Relaxed structures from a DFT study of AlClF adsorbed on Al-terminated γ-TiAl(110)

They can include metastable forms and reference structures, such as a clean host or a free molecule. Learned potentials proposed many of the starting structures, and made any amorphous part.

A slab (Al49ClFTi36), relaxed in rev-vdW-DF2 with the first 48 atoms held:
87
Lattice="12.1905 0 0 -4.0635 11.2331 0 0 0 25" pbc="T T F"
Al 0 1.404 6
Al 4.064 1.404 6
Al 8.127 1.404 6
Al 0 4.212 6
Al 4.064 4.212 6
Al 8.127 4.212 6
Al 0 7.021 6
Al 4.064 7.021 6
Al 8.127 7.021 6
Al 0 9.829 6
Al 4.064 9.829 6
Al 8.127 9.829 6
Ti 2.032 0 7.404
Ti 6.095 0 7.404
Ti 10.159 0 7.404
Ti 2.032 2.808 7.404
Ti 6.095 2.808 7.404
Ti 10.159 2.808 7.404
Ti -2.032 5.617 7.404
Ti 2.032 5.617 7.404
Ti 6.095 5.617 7.404
Ti -2.032 8.425 7.404
Ti 2.032 8.425 7.404
Ti 6.095 8.425 7.404
Al 0 1.404 8.808
Al 4.064 1.404 8.808
Al 8.127 1.404 8.808
Al 0 4.212 8.808
Al 4.064 4.212 8.808
Al 8.127 4.212 8.808
Al 0 7.021 8.808
Al 4.064 7.021 8.808
Al 8.127 7.021 8.808
Al 0 9.829 8.808
Al 4.064 9.829 8.808
Al 8.127 9.829 8.808
Ti 2.032 0 10.212
Ti 6.095 0 10.212
Ti 10.159 0 10.212
Ti 2.032 2.808 10.212
Ti 6.095 2.808 10.212
Ti 10.159 2.808 10.212
Ti -2.032 5.617 10.212
Ti 2.032 5.617 10.212
Ti 6.095 5.617 10.212
Ti -2.032 8.425 10.212
Ti 2.032 8.425 10.212
Ti 6.095 8.425 10.212
Al 0.005 1.416 11.625
Al 4.059 1.4 11.649
Al 8.122 1.401 11.646
Al 0.003 4.222 11.632
Al 4.063 4.212 11.635
Al 8.122 4.2 11.642
Al 0 7.028 11.636
Al 4.068 7.026 11.636
Al 8.123 7.009 11.633
Al 0.002 9.83 11.634
Al 4.07 9.835 11.636
Al 8.127 9.821 11.622
Ti 1.99 0.003 13.029
Ti 10.216 0.004 13.032
Ti -2.031 5.616 13.046
Ti 2.032 5.644 13.038
Ti 6.092 5.595 13.049
Ti -2.059 8.419 13.045
Ti 6.112 8.422 13.041
Ti 2.031 2.82 13.052
Ti 6.072 2.781 13.08
Ti 10.181 2.811 13.054
Ti 2.055 8.443 13.053
Ti 2.015 11.228 13.082
Al -0.066 9.816 14.331
Al 0.018 1.416 14.375
Al 8.206 1.399 14.363
Al 0.01 4.231 14.364
Al 4.04 4.234 14.358
Al 8.134 4.198 14.372
Al -0.008 7.036 14.361
Al 4.079 7.033 14.368
Al 8.121 7.004 14.364
Al 4.141 9.833 14.356
Al 8.127 9.823 14.368
Al 3.904 1.44 14.487
Al 6.002 0.16 15.685
F 4.597 1.219 16.248
Cl 2.788 10.718 17.529

A slab (Al49ClFTi36), relaxed in rev-vdW-DF2 with the first 48 atoms held:
87
Lattice="12.1905 0 0 -4.0635 11.2331 0 0 0 25" pbc="T T F"
Al 0 1.404 6
Al 4.064 1.404 6
Al 8.127 1.404 6
Al 0 4.212 6
Al 4.064 4.212 6
Al 8.127 4.212 6
Al 0 7.021 6
Al 4.064 7.021 6
Al 8.127 7.021 6
Al 0 9.829 6
Al 4.064 9.829 6
Al 8.127 9.829 6
Ti 2.032 0 7.404
Ti 6.095 0 7.404
Ti 10.159 0 7.404
Ti 2.032 2.808 7.404
Ti 6.095 2.808 7.404
Ti 10.159 2.808 7.404
Ti -2.032 5.617 7.404
Ti 2.032 5.617 7.404
Ti 6.095 5.617 7.404
Ti -2.032 8.425 7.404
Ti 2.032 8.425 7.404
Ti 6.095 8.425 7.404
Al 0 1.404 8.808
Al 4.064 1.404 8.808
Al 8.127 1.404 8.808
Al 0 4.212 8.808
Al 4.064 4.212 8.808
Al 8.127 4.212 8.808
Al 0 7.021 8.808
Al 4.064 7.021 8.808
Al 8.127 7.021 8.808
Al 0 9.829 8.808
Al 4.064 9.829 8.808
Al 8.127 9.829 8.808
Ti 2.032 0 10.212
Ti 6.095 0 10.212
Ti 10.159 0 10.212
Ti 2.032 2.808 10.212
Ti 6.095 2.808 10.212
Ti 10.159 2.808 10.212
Ti -2.032 5.617 10.212
Ti 2.032 5.617 10.212
Ti 6.095 5.617 10.212
Ti -2.032 8.425 10.212
Ti 2.032 8.425 10.212
Ti 6.095 8.425 10.212
Al 0.005 1.41 11.636
Al 4.06 1.392 11.632
Al 8.127 1.411 11.636
Al 0.006 4.219 11.637
Al 4.064 4.205 11.621
Al 8.128 4.213 11.634
Al -0.006 7.018 11.646
Al 4.069 7.034 11.625
Al 8.123 7.017 11.648
Al -0.005 9.817 11.642
Al 4.066 9.838 11.633
Al 8.127 9.829 11.635
Ti 6.095 -0.001 13.046
Ti 10.16 0.028 13.039
Ti 2.05 2.806 13.041
Ti 6.068 2.803 13.044
Ti 2.09 5.622 13.032
Ti 6.055 5.621 13.029
Ti -2.034 11.213 13.048
Ti 10.181 2.827 13.054
Ti 10.141 5.611 13.082
Ti -2.055 8.399 13.079
Ti 2.053 8.427 13.055
Ti 6.096 8.438 13.052
Al 8.06 4.198 14.331
Al 0.017 1.418 14.368
Al 4.058 1.389 14.364
Al 8.118 1.42 14.361
Al 0.077 4.217 14.356
Al 4.064 4.208 14.368
Al 0.077 7.015 14.361
Al 4.082 7.034 14.375
Al 0.006 9.815 14.372
Al 4.073 9.848 14.364
Al 8.105 9.853 14.358
Al 7.969 7.058 14.488
Al 10.065 5.776 15.687
F 8.66 6.836 16.249
Cl -1.27 5.112 17.532

A slab (Al49ClFTi36), relaxed in rev-vdW-DF2 with the first 48 atoms held:
87
Lattice="12.1905 0 0 -4.0635 11.2331 0 0 0 25" pbc="T T F"
Al 0 1.404 6
Al 4.064 1.404 6
Al 8.127 1.404 6
Al 0 4.212 6
Al 4.064 4.212 6
Al 8.127 4.212 6
Al 0 7.021 6
Al 4.064 7.021 6
Al 8.127 7.021 6
Al 0 9.829 6
Al 4.064 9.829 6
Al 8.127 9.829 6
Ti 2.032 0 7.404
Ti 6.095 0 7.404
Ti 10.159 0 7.404
Ti 2.032 2.808 7.404
Ti 6.095 2.808 7.404
Ti 10.159 2.808 7.404
Ti -2.032 5.617 7.404
Ti 2.032 5.617 7.404
Ti 6.095 5.617 7.404
Ti -2.032 8.425 7.404
Ti 2.032 8.425 7.404
Ti 6.095 8.425 7.404
Al 0 1.404 8.808
Al 4.064 1.404 8.808
Al 8.127 1.404 8.808
Al 0 4.212 8.808
Al 4.064 4.212 8.808
Al 8.127 4.212 8.808
Al 0 7.021 8.808
Al 4.064 7.021 8.808
Al 8.127 7.021 8.808
Al 0 9.829 8.808
Al 4.064 9.829 8.808
Al 8.127 9.829 8.808
Ti 2.032 0 10.212
Ti 6.095 0 10.212
Ti 10.159 0 10.212
Ti 2.032 2.808 10.212
Ti 6.095 2.808 10.212
Ti 10.159 2.808 10.212
Ti -2.032 5.617 10.212
Ti 2.032 5.617 10.212
Ti 6.095 5.617 10.212
Ti -2.032 8.425 10.212
Ti 2.032 8.425 10.212
Ti 6.095 8.425 10.212
Al 0.004 1.416 11.639
Al 4.062 1.403 11.639
Al 8.124 1.394 11.629
Al 0 4.223 11.641
Al 4.063 4.211 11.633
Al 8.122 4.205 11.618
Al 4.066 7.017 11.639
Al 8.123 7.034 11.622
Al 0.001 9.819 11.643
Al 4.061 9.826 11.633
Al 8.13 9.838 11.633
Al 0.006 7.013 11.651
Ti 10.166 0.007 13.036
Ti 6.115 2.795 13.037
Ti 10.131 2.812 13.04
Ti 6.134 5.622 13.018
Ti 10.085 5.621 13.035
Ti 6.098 8.435 13.047
Ti 2.028 11.212 13.048
Ti 2.03 0.014 13.053
Ti 2.029 2.83 13.067
Ti 2.072 5.615 13.101
Ti -2.05 8.425 13.055
Ti 2.05 8.397 13.079
Al -0.091 4.214 14.348
Al 4.153 4.197 14.337
Al -0.013 1.422 14.367
Al 4.079 1.405 14.367
Al 8.124 1.392 14.359
Al 8.112 4.206 14.368
Al -0.072 7.009 14.36
Al 8.103 7.033 14.375
Al -0.009 9.816 14.376
Al 4.082 9.842 14.351
Al 8.121 9.842 14.366
Al 4.195 7.04 14.483
Al 2.08 5.619 15.711
Cl 3.662 6.864 16.855
F 1.258 4.895 16.993

A slab (Al49ClFTi36), relaxed in rev-vdW-DF2 with the first 48 atoms held:
87
Lattice="12.1905 0 0 -4.0635 11.2331 0 0 0 25" pbc="T T F"
Al 0 1.404 6
Al 4.064 1.404 6
Al 8.127 1.404 6
Al 0 4.212 6
Al 4.064 4.212 6
Al 8.127 4.212 6
Al 0 7.021 6
Al 4.064 7.021 6
Al 8.127 7.021 6
Al 0 9.829 6
Al 4.064 9.829 6
Al 8.127 9.829 6
Ti 2.032 0 7.404
Ti 6.095 0 7.404
Ti 10.159 0 7.404
Ti 2.032 2.808 7.404
Ti 6.095 2.808 7.404
Ti 10.159 2.808 7.404
Ti -2.032 5.617 7.404
Ti 2.032 5.617 7.404
Ti 6.095 5.617 7.404
Ti -2.032 8.425 7.404
Ti 2.032 8.425 7.404
Ti 6.095 8.425 7.404
Al 0 1.404 8.808
Al 4.064 1.404 8.808
Al 8.127 1.404 8.808
Al 0 4.212 8.808
Al 4.064 4.212 8.808
Al 8.127 4.212 8.808
Al 0 7.021 8.808
Al 4.064 7.021 8.808
Al 8.127 7.021 8.808
Al 0 9.829 8.808
Al 4.064 9.829 8.808
Al 8.127 9.829 8.808
Ti 2.032 0 10.212
Ti 6.095 0 10.212
Ti 10.159 0 10.212
Ti 2.032 2.808 10.212
Ti 6.095 2.808 10.212
Ti 10.159 2.808 10.212
Ti -2.032 5.617 10.212
Ti 2.032 5.617 10.212
Ti 6.095 5.617 10.212
Ti -2.032 8.425 10.212
Ti 2.032 8.425 10.212
Ti 6.095 8.425 10.212
Al 0.004 1.415 11.641
Al 4.066 1.396 11.619
Al 8.128 1.402 11.633
Al 4.071 4.227 11.622
Al 8.122 4.209 11.638
Al -0.006 7.005 11.643
Al 4.067 7.031 11.634
Al 8.127 7.023 11.633
Al -0.004 9.814 11.63
Al 4.065 9.835 11.638
Al 8.131 9.839 11.639
Al -0.008 4.205 11.652
Ti 2.058 0 13.04
Ti 2.107 2.815 13.035
Ti 6.056 2.812 13.018
Ti 6.101 5.63 13.045
Ti -2.035 8.403 13.046
Ti 2.027 8.416 13.047
Ti 6.102 8.455 13.043
Ti 2 11.221 13.04
Ti 10.175 0.025 13.066
Ti 10.117 2.807 13.102
Ti 2.059 5.614 13.058
Ti 10.123 5.587 13.079
Al 8.037 1.388 14.335
Al 0.096 1.407 14.35
Al 4.074 1.399 14.369
Al 0.07 4.201 14.358
Al 4.096 4.227 14.376
Al 0.001 6.997 14.371
Al 4.079 7.038 14.364
Al 8.107 7.041 14.358
Al -0.006 9.808 14.365
Al 4.05 9.839 14.361
Al 8.148 9.847 14.369
Al 7.991 4.231 14.487
Al 10.11 2.811 15.712
Cl 8.523 4.053 16.856
F 10.932 2.095 16.998
